Relaxed crystal structures

TaIr (Pm-3m), relaxed in r2SCAN:
{"group": "Pm-3m", "cell": {"a": 3.192}, "sites": [["Ta", "1a", 0, 0, 0], ["Ir", "1b", 0.5, 0.5, 0.5]]}

TaRe (Pm-3m), relaxed in r2SCAN:
{"group": "Pm-3m", "cell": {"a": 3.187}, "sites": [["Ta", "1a", 0, 0, 0], ["Re", "1b", 0.5, 0.5, 0.5]]}

TaIr3B (Pm-3m), relaxed in r2SCAN:
{"group": "Pm-3m", "cell": {"a": 4.108}, "sites": [["Ta", "1a", 0, 0, 0], ["Ir", "3c", 0, 0.5, 0.5], ["B", "1b", 0.5, 0.5, 0.5]]}

ScIr3B (Pm-3m), relaxed in r2SCAN:
{"group": "Pm-3m", "cell": {"a": 4.117}, "sites": [["Sc", "1a", 0, 0, 0], ["Ir", "3c", 0, 0.5, 0.5], ["B", "1b", 0.5, 0.5, 0.5]]}

TaIr (P4/mmm), relaxed in r2SCAN:
{"group": "P4/mmm", "cell": {"a": 2.868, "c": 3.847}, "sites": [["Ta", "1a", 0, 0, 0], ["Ir", "1d", 0.5, 0.5, 0.5]]}

VIr (P4/mmm), relaxed in r2SCAN:
{"group": "P4/mmm", "cell": {"a": 2.751, "c": 3.629}, "sites": [["V", "1a", 0, 0, 0], ["Ir", "1d", 0.5, 0.5, 0.5]]}
